Relaxed structures from a DFT study of As on Ga's site at the Ga core of the Frank partial of vacancy type in GaAs (F-43m)

They can include metastable forms and reference structures, such as a clean host or a free molecule. Learned potentials proposed many of the starting structures, and made any amorphous part.

The defect in the dipole's cell (As309Ga307, charge +2), relaxed in r2SCAN:
616
Lattice="21.3215 -21.2769 -1.8854 20.0624 21.2769 1.9412 0 0 16.0337" pbc="T T T"
Ga 26.292 -11.043 0.035
As 26.292 -8.583 0.046
Ga 28.542 -7.628 0.014
As 33.078 -7.459 0.025
Ga 7.864 -6.641 0.039
Ga 35.282 -6.268 0.043
As 28.514 -5.215 0.042
As 7.913 -4.173 0.03
Ga 30.566 -3.914 0.045
As 35.303 -3.737 0.023
Ga 10.275 -3.618 -0.03
Ga 3.356 -2.957 0.026
Ga 37.659 -2.851 0.039
Ga 29.572 -1.712 -0.029
Ga 26.36 -1.212 -0.05
As 3.498 -0.472 0.04
As 37.738 -0.354 0.027
As 19.117 -18.338 0.077
Ga 21.506 -17.576 0.086
As 21.591 -15.115 0.069
Ga 23.949 -14.338 0.06
Ga 16.968 -14.088 0.067
As 23.974 -11.874 0.054
As 17.011 -11.627 0.067
Ga 19.358 -10.943 0.066
Ga 12.437 -10.395 0.069
As 19.384 -8.494 0.068
As 12.447 -7.944 0.087
Ga 21.706 -7.755 0.062
Ga 14.815 -7.386 0.06
As 21.711 -5.307 0.069
As 14.844 -4.956 0.066
Ga 24.013 -4.552 0.059
Ga 17.188 -4.326 0.076
As 24.107 -2.114 0.081
As 17.235 -1.908 0.102
Ga 19.545 -1.172 0.086
Ga 12.691 -0.588 0.106
Ga 14.951 2.124 0.231
As 12.598 1.743 0.886
Ga 9.474 7.566 1.792
Ga 32.023 1.018 1.875
As 7.362 6.183 1.942
As 14.091 7.66 1.928
As 9.534 10.029 1.884
Ga 11.687 11.327 1.91
Ga 27.464 -14.29 2.039
As 27.477 -11.785 2.047
Ga 29.687 -10.622 2.024
As 29.76 -8.152 2.044
Ga 31.9 -6.808 2.034
As 31.939 -4.287 2.011
As 4.506 -3.837 2.028
Ga 6.894 -3.167 2.032
Ga 34.096 -2.947 2.018
As 7.172 -0.654 2.024
As 34.14 -0.312 1.996
Ga 4.815 0.317 2.019
Ga 38.96 0.461 2.041
Ga 25.271 1.944 2.024
As 4.973 2.818 2.009
As 32.196 3.5 1.961
Ga 7.379 3.606 2.02
Ga 34.584 4.057 1.993
As 25.306 4.35 2.024
Ga 27.632 4.969 1.961
Ga 20.814 5.308 2.031
As 34.671 6.535 1.994
As 27.732 7.384 1.99
As 20.843 7.744 1.996
Ga 30.114 7.88 1.98
Ga 23.154 8.485 1.994
Ga 16.334 8.588 1.967
As 30.13 10.33 1.987
As 23.187 10.924 1.98
As 16.306 11.03 1.95
Ga 25.527 11.598 1.987
Ga 18.611 11.87 1.963
As 25.564 14.045 1.976
As 18.638 14.325 1.951
Ga 20.978 15.106 1.962
As 21.047 17.565 1.953
As 22.687 -18.406 2.096
Ga 17.963 -17.48 2.08
As 25.124 -15.147 2.068
As 18.074 -15.004 2.072
Ga 20.438 -14.273 2.075
As 20.486 -11.811 2.069
As 13.553 -11.329 2.063
Ga 22.823 -11.046 2.062
Ga 15.908 -10.711 2.07
As 22.843 -8.587 2.064
As 15.922 -8.263 2.075
Ga 25.153 -7.773 2.057
As 8.959 -7.57 2.05
Ga 18.27 -7.623 2.072
Ga 11.308 -6.964 2.062
As 25.145 -5.317 2.069
As 18.289 -5.186 2.08
As 11.322 -4.482 2.071
Ga 20.601 -4.46 2.074
Ga 27.414 -4.429 2.058
Ga 13.729 -4.113 2.071
As 20.672 -2.022 2.076
As 27.676 -1.98 2.076
As 13.698 -1.718 2.082
Ga 22.972 -1.257 2.079
Ga 16.072 -1.072 2.092
As 22.976 1.17 2.061
As 16.258 1.319 2.105
Ga 18.524 2.096 2.081
As 18.532 4.525 2.052
Ga 13.991 5.266 2.134
As 11.569 4.746 2.542
As 12.745 1.499 3.399
As 10.851 6.884 3.668
As 30.674 0.443 3.876
Ga 28.654 1.791 3.942
Ga 12.896 8.282 3.911
As 12.891 10.717 3.925
As 15.15 14.254 3.94
As 17.507 17.602 3.941
As 19.973 20.878 3.943
As 12.445 -7.942 4.042
Ga 28.534 -7.533 4.043
As 33.078 -7.463 4.043
Ga 30.626 -3.785 3.977
As 35.288 -3.726 4.043
Ga 3.357 -2.96 4.024
As 29.411 -1.633 3.964
As 3.504 -0.477 3.998
As 37.714 -0.348 4.046
Ga 1.169 0.398 3.99
Ga 35.376 0.537 4.017
Ga 15.04 2.115 4.038
As 8.556 2.612 4.048
As 35.637 3.061 4.006
Ga 3.757 3.652 3.994
As 28.783 4.147 3.992
As 21.905 4.45 4.044
Ga 31.188 4.511 3.979
Ga 24.198 5.201 4.021
As 31.229 6.956 3.99
Ga 33.6 7.494 4.003
As 24.272 7.623 4.001
As 17.436 7.783 3.99
Ga 26.613 8.262 3.989
Ga 19.729 8.591 3.999
As 26.647 10.695 3.987
As 19.747 11.037 3.974
Ga 29.017 11.25 3.991
Ga 15.13 11.774 3.953
Ga 22.072 11.799 3.98
As 22.12 14.254 3.968
Ga 24.474 14.968 3.978
Ga 17.469 15.132 3.952
Ga 19.877 18.401 3.952
As 19.119 -18.339 4.09
Ga 21.509 -17.578 4.1
As 21.592 -15.115 4.082
Ga 23.949 -14.336 4.075
Ga 16.96 -14.1 4.075
As 23.973 -11.869 4.068
As 17.004 -11.639 4.072
Ga 19.352 -10.952 4.074
Ga 26.288 -11.026 4.052
Ga 12.438 -10.394 4.053
As 26.302 -8.557 4.062
As 19.375 -8.504 4.075
Ga 21.697 -7.767 4.07
Ga 14.81 -7.372 4.085
Ga 7.858 -6.637 4.054
Ga 35.278 -6.261 4.054
As 21.696 -5.322 4.077
As 28.539 -5.107 4.085
As 14.832 -4.936 4.098
Ga 23.99 -4.559 4.075
Ga 17.182 -4.327 4.085
As 7.9 -4.166 4.061
Ga 37.648 -2.846 4.055
As 24.038 -2.124 4.099
As 17.232 -1.907 4.076
Ga 26.326 -1.338 4.112
Ga 19.54 -1.169 4.069
Ga 12.704 -0.787 4.143
Ga 8.246 0.111 4.148
As 26.387 1.072 4.052
As 19.57 1.262 4.112
Ga 21.868 2.018 4.075
As 15.168 4.508 4.094
Ga 17.427 5.351 4.054
Ga 10.267 -3.643 4.177
Ga 11.028 3.094 4.259
As 10.349 -1.225 4.818
Ga 9.561 7.325 5.791
As 9.602 9.877 5.837
As 7.351 6.146 5.904
As 13.993 7.529 5.943
Ga 11.686 11.311 5.929
As 27.491 -11.803 6.042
Ga 29.716 -10.669 5.959
As 29.774 -8.184 6.013
Ga 31.877 -6.771 6.026
As 31.88 -4.231 6.025
As 4.47 -3.852 6.037
Ga 34.064 -2.952 6.044
As 34.101 -0.315 6.024
Ga 4.668 0.338 6.028
Ga 38.971 0.459 6.048
Ga 31.952 0.976 6.007
As 4.956 2.82 5.998
As 32.177 3.463 5.992
Ga 7.379 3.598 6.019
Ga 34.575 4.036 6.013
As 25.302 4.35 6.033
Ga 27.618 4.983 6.008
Ga 20.799 5.299 6.049
As 34.659 6.519 6.014
As 27.735 7.392 5.999
As 20.853 7.737 6
Ga 30.121 7.878 6
Ga 16.247 8.52 5.984
Ga 23.16 8.485 6.001
As 30.131 10.327 5.997
As 23.188 10.922 5.985
As 16.282 10.983 5.962
Ga 25.531 11.585 5.989
Ga 18.59 11.846 5.973
As 25.563 14.035 5.984
As 18.628 14.308 5.959
Ga 20.97 15.097 5.967
As 21.046 17.559 5.956
As 22.699 -18.406 6.108
Ga 17.955 -17.483 6.09
As 25.142 -15.148 6.076
As 18.067 -15.007 6.083
Ga 20.43 -14.277 6.083
Ga 27.498 -14.312 6.05
As 20.478 -11.816 6.078
As 13.538 -11.316 6.072
Ga 22.813 -11.052 6.072
Ga 15.901 -10.73 6.077
As 22.83 -8.597 6.075
As 15.919 -8.287 6.078
Ga 25.135 -7.782 6.067
As 8.973 -7.577 6.055
Ga 18.263 -7.632 6.081
Ga 11.357 -7.093 6.074
As 25.119 -5.335 6.081
As 18.279 -5.197 6.087
As 11.408 -4.667 6.084
Ga 20.59 -4.469 6.083
Ga 27.37 -4.427 6.115
Ga 13.742 -4.012 6.105
Ga 6.836 -3.168 6.061
As 20.617 -2.031 6.09
As 13.849 -1.568 6.15
Ga 22.916 -1.274 6.096
Ga 16.195 -1.033 6.099
As 6.924 -0.639 6.083
As 22.989 1.155 6.068
As 16.055 1.37 6.144
Ga 25.268 1.95 6.067
Ga 18.384 2.111 6.092
As 18.504 4.536 6.078
Ga 13.896 5.08 6.08
As 27.483 -2.002 6.235
As 12.11 3.434 6.392
As 10.38 -1.189 7.344
As 10.707 6.864 7.847
Ga 29.423 -1.76 7.908
Ga 12.829 8.204 7.94
As 12.876 10.668 7.937
As 15.144 14.247 7.947
As 17.509 17.602 7.947
As 19.999 20.881 7.95
Ga 28.542 -7.638 8.042
As 33.064 -7.436 8.037
As 7.915 -4.173 8.045
Ga 10.277 -3.619 7.985
Ga 3.356 -2.957 8.042
As 37.708 -0.351 8.046
Ga 8.333 0.207 7.964
Ga 1.166 0.399 8.029
As 30.53 0.426 7.987
Ga 35.364 0.529 8.04
As 8.588 2.82 8.047
As 35.631 3.052 8.023
Ga 3.777 3.652 8.003
As 28.756 4.154 8.031
As 21.91 4.448 8.048
Ga 31.169 4.494 8.013
Ga 24.199 5.206 8.044
As 31.219 6.944 8.008
Ga 33.586 7.5 8.017
As 24.269 7.626 8.01
As 17.445 7.782 7.985
Ga 26.612 8.257 8.011
Ga 19.736 8.588 7.995
As 26.644 10.69 7.995
As 19.748 11.033 7.979
Ga 29.012 11.246 8.001
Ga 15.111 11.759 7.956
Ga 22.071 11.794 7.986
As 22.112 14.247 7.975
Ga 24.461 14.957 7.982
Ga 17.466 15.129 7.958
Ga 19.884 18.403 7.959
As 19.115 -18.341 8.096
Ga 21.504 -17.579 8.103
As 21.589 -15.117 8.086
Ga 23.947 -14.34 8.078
Ga 16.956 -14.1 8.087
As 23.972 -11.878 8.071
As 17.001 -11.638 8.085
Ga 19.347 -10.955 8.083
Ga 26.29 -11.048 8.053
Ga 12.434 -10.399 8.09
As 26.291 -8.59 8.061
As 19.369 -8.507 8.086
As 12.445 -7.947 8.104
Ga 21.689 -7.771 8.081
Ga 14.813 -7.39 8.078
Ga 7.865 -6.641 8.054
Ga 35.274 -6.258 8.06
As 21.681 -5.328 8.09
As 28.534 -5.233 8.071
As 14.841 -4.959 8.084
Ga 23.974 -4.566 8.089
Ga 17.184 -4.33 8.095
Ga 30.563 -3.868 8.054
As 35.284 -3.726 8.053
Ga 37.645 -2.848 8.061
As 23.938 -2.131 8.142
As 17.225 -1.911 8.121
Ga 19.532 -1.173 8.112
Ga 12.697 -0.595 8.118
As 3.499 -0.473 8.056
As 26.307 1.071 8.11
As 19.572 1.257 8.06
Ga 28.567 1.804 8.071
Ga 21.868 2.017 8.064
As 15.11 4.524 8.123
Ga 17.382 5.353 8.087
Ga 26.192 -1.344 8.174
Ga 14.956 2.12 8.242
Ga 10.73 4.356 8.165
As 12.602 1.737 8.893
Ga 9.473 7.571 9.804
As 14.092 7.66 9.944
As 9.534 10.032 9.895
Ga 11.681 11.344 9.924
Ga 29.691 -10.637 10.041
As 4.508 -3.838 10.042
Ga 6.895 -3.167 10.047
As 7.174 -0.654 10.039
As 34.079 -0.31 10.033
Ga 4.817 0.316 10.034
Ga 31.906 0.982 10.025
As 4.973 2.818 10.024
As 32.171 3.467 10.019
Ga 7.379 3.606 10.034
Ga 34.561 4.039 10.024
As 7.363 6.184 9.957
As 34.658 6.52 10.021
As 27.727 7.386 10.017
As 20.844 7.744 10.011
Ga 30.111 7.875 10.018
Ga 23.154 8.487 10.015
Ga 16.335 8.588 9.982
As 30.128 10.326 10.007
As 23.187 10.925 9.994
As 16.307 11.03 9.966
Ga 25.528 11.597 9.992
Ga 18.611 11.869 9.979
As 25.565 14.044 9.985
As 18.638 14.324 9.967
Ga 20.978 15.105 9.977
As 21.047 17.564 9.969
As 22.688 -18.408 10.111
Ga 17.954 -17.484 10.097
As 25.124 -15.15 10.084
As 18.071 -15.008 10.09
Ga 20.434 -14.276 10.091
Ga 27.464 -14.295 10.055
As 20.482 -11.815 10.086
As 27.477 -11.793 10.063
As 13.55 -11.332 10.082
Ga 22.819 -11.05 10.078
Ga 15.903 -10.714 10.089
As 22.839 -8.592 10.08
As 15.918 -8.267 10.094
As 29.767 -8.174 10.061
Ga 25.149 -7.777 10.068
As 8.959 -7.564 10.066
Ga 18.265 -7.627 10.091
Ga 11.309 -6.96 10.079
Ga 31.891 -6.79 10.055
As 25.147 -5.324 10.076
As 18.28 -5.191 10.101
As 11.322 -4.479 10.088
Ga 20.59 -4.464 10.099
Ga 27.409 -4.411 10.062
As 31.893 -4.272 10.051
Ga 13.729 -4.113 10.09
Ga 34.061 -2.946 10.054
As 20.62 -2.025 10.126
As 27.717 -1.972 10.063
As 13.697 -1.718 10.101
Ga 22.903 -1.253 10.149
Ga 16.07 -1.073 10.114
Ga 38.955 0.458 10.053
As 22.944 1.175 10.096
As 16.259 1.318 10.117
Ga 25.229 1.97 10.119
Ga 18.525 2.096 10.089
As 25.289 4.368 10.054
As 18.532 4.525 10.068
Ga 27.619 4.972 10.072
Ga 13.992 5.266 10.149
Ga 20.814 5.308 10.054
As 11.569 4.752 10.558
As 12.746 1.502 11.409
As 10.849 6.889 11.683
Ga 12.895 8.288 11.923
As 12.887 10.723 11.937
Ga 3.358 -2.963 12.039
Ga 29.544 -1.707 11.99
As 3.505 -0.479 12.011
Ga 1.17 0.396 12.002
As 30.53 0.499 12.013
Ga 35.375 0.525 12.034
As 35.63 3.053 12.03
Ga 3.757 3.65 12.01
Ga 31.131 4.492 12.031
As 31.219 6.944 12.02
Ga 33.585 7.49 12.027
As 24.268 7.631 12.021
As 17.438 7.783 12.006
Ga 26.603 8.29 12.006
Ga 19.731 8.59 12.016
As 26.643 10.717 11.997
As 19.749 11.036 11.989
Ga 29.017 11.258 12.008
Ga 15.129 11.776 11.967
Ga 22.074 11.799 11.997
As 15.147 14.255 11.953
As 22.122 14.253 11.983
Ga 24.475 14.966 11.991
Ga 17.467 15.131 11.967
As 17.505 17.601 11.955
Ga 19.876 18.4 11.966
As 19.97 20.877 11.955
As 19.12 -18.341 12.103
Ga 21.508 -17.581 12.115
As 21.589 -15.119 12.098
Ga 23.945 -14.343 12.092
Ga 16.958 -14.099 12.091
As 23.965 -11.879 12.084
As 17.007 -11.637 12.089
Ga 26.279 -11.046 12.068
Ga 19.354 -10.949 12.09
Ga 12.441 -10.384 12.07
As 26.284 -8.585 12.074
As 19.38 -8.5 12.092
As 12.448 -7.933 12.06
Ga 21.703 -7.761 12.086
Ga 28.517 -7.597 12.054
As 33.076 -7.464 12.057
Ga 14.812 -7.368 12.104
Ga 7.858 -6.633 12.071
Ga 35.278 -6.265 12.069
As 21.707 -5.314 12.094
As 28.502 -5.195 12.074
As 14.832 -4.932 12.118
Ga 24.006 -4.556 12.083
Ga 17.18 -4.325 12.107
As 7.9 -4.163 12.077
Ga 30.555 -3.893 12.054
As 35.286 -3.735 12.057
Ga 37.646 -2.848 12.069
As 24.09 -2.119 12.107
As 17.217 -1.906 12.109
Ga 19.519 -1.164 12.116
Ga 26.356 -1.247 12.064
As 37.716 -0.352 12.055
As 26.388 1.137 12.083
As 19.544 1.266 12.132
Ga 21.834 2.029 12.102
Ga 15.041 2.116 12.052
As 8.556 2.613 12.063
As 28.742 4.123 12.053
As 15.168 4.508 12.109
As 21.905 4.459 12.068
Ga 24.204 5.208 12.077
Ga 17.427 5.351 12.071
Ga 10.267 -3.64 12.194
Ga 12.701 -0.782 12.16
Ga 8.245 0.112 12.165
Ga 11.026 3.097 12.27
As 10.348 -1.222 12.837
Ga 28.612 1.828 12.785
Ga 9.562 7.319 13.811
As 7.351 6.143 13.922
As 9.604 9.869 13.857
Ga 11.685 11.31 13.944
Ga 29.719 -10.678 13.98
As 29.778 -8.196 14.029
As 34.14 -0.329 14.04
Ga 4.665 0.337 14.044
Ga 31.958 0.886 13.997
As 4.955 2.818 14.014
As 32.168 3.422 14.012
Ga 7.378 3.596 14.036
Ga 34.545 4.035 14.029
As 25.343 4.345 14.049
Ga 27.667 5.072 14.031
As 34.66 6.519 14.03
As 13.992 7.529 13.956
As 27.714 7.464 14.02
As 20.853 7.74 14.02
Ga 30.109 7.899 14.013
Ga 16.247 8.519 13.999
Ga 23.161 8.488 14.024
As 30.136 10.345 14.013
As 23.188 10.926 14.005
As 16.282 10.982 13.976
Ga 25.529 11.593 14.008
Ga 18.591 11.845 13.989
As 25.562 14.041 14.002
As 18.629 14.307 13.973
Ga 20.971 15.096 13.983
As 21.047 17.558 13.97
As 22.698 -18.406 14.125
Ga 17.959 -17.48 14.102
As 25.142 -15.15 14.093
As 18.073 -15.003 14.097
Ga 20.434 -14.272 14.099
Ga 27.498 -14.315 14.068
As 20.484 -11.81 14.095
As 27.491 -11.807 14.06
As 13.544 -11.305 14.086
Ga 22.818 -11.044 14.088
Ga 15.907 -10.722 14.092
As 22.842 -8.585 14.09
As 15.927 -8.279 14.095
Ga 25.151 -7.77 14.08
As 8.973 -7.571 14.073
Ga 18.271 -7.625 14.098
Ga 11.358 -7.089 14.091
Ga 31.89 -6.789 14.054
As 25.151 -5.316 14.087
As 18.289 -5.191 14.105
As 11.407 -4.663 14.102
Ga 20.601 -4.462 14.099
Ga 27.408 -4.394 14.081
As 31.891 -4.261 14.059
Ga 13.74 -4.007 14.124
As 4.47 -3.852 14.055
Ga 6.836 -3.167 14.079
Ga 34.078 -2.947 14.058
As 20.655 -2.026 14.111
As 27.763 -1.962 14.063
Ga 22.966 -1.26 14.106
Ga 16.184 -1.029 14.126
As 6.922 -0.638 14.1
Ga 38.98 0.457 14.056
As 22.943 1.167 14.09
Ga 25.217 1.92 14.072
Ga 18.374 2.117 14.117
As 18.502 4.541 14.098
Ga 13.893 5.08 14.094
Ga 20.797 5.302 14.071
As 13.84 -1.563 14.172
As 16.047 1.374 14.165
As 12.11 3.431 14.402
Ga 28.632 1.836 15.271
As 10.375 -1.187 15.364
As 10.708 6.856 15.868
Ga 8.329 0.207 15.982
Ga 1.165 0.399 16.046
As 30.562 0.494 15.999
Ga 35.408 0.526 16.033
As 35.639 3.055 16.027
Ga 3.776 3.651 16.02
As 28.754 4.131 16.007
Ga 31.141 4.51 15.989
Ga 24.217 5.195 16.032
As 31.223 6.957 16.01
Ga 33.587 7.511 16.024
As 24.269 7.621 16.031
As 17.444 7.785 16.003
Ga 12.829 8.199 15.955
Ga 26.602 8.286 16.033
Ga 19.735 8.589 16.013
As 12.877 10.662 15.951
As 26.64 10.712 16.022
As 19.747 11.035 15.997
Ga 29.011 11.255 16.016
Ga 15.111 11.755 15.972
Ga 22.071 11.796 16.005
As 15.147 14.242 15.961
As 22.111 14.248 15.993
Ga 24.461 14.956 16.002
Ga 17.468 15.127 15.973
As 17.515 17.599 15.958
Ga 19.888 18.402 15.972
As 20.005 20.879 15.962
As 26.421 1.162 16.06
As 19.562 1.259 16.086
Ga 21.853 2.021 16.085
As 8.586 2.819 16.064
As 15.106 4.527 16.141
As 21.918 4.452 16.067
Ga 17.379 5.356 16.105
Ga 10.732 4.346 16.182
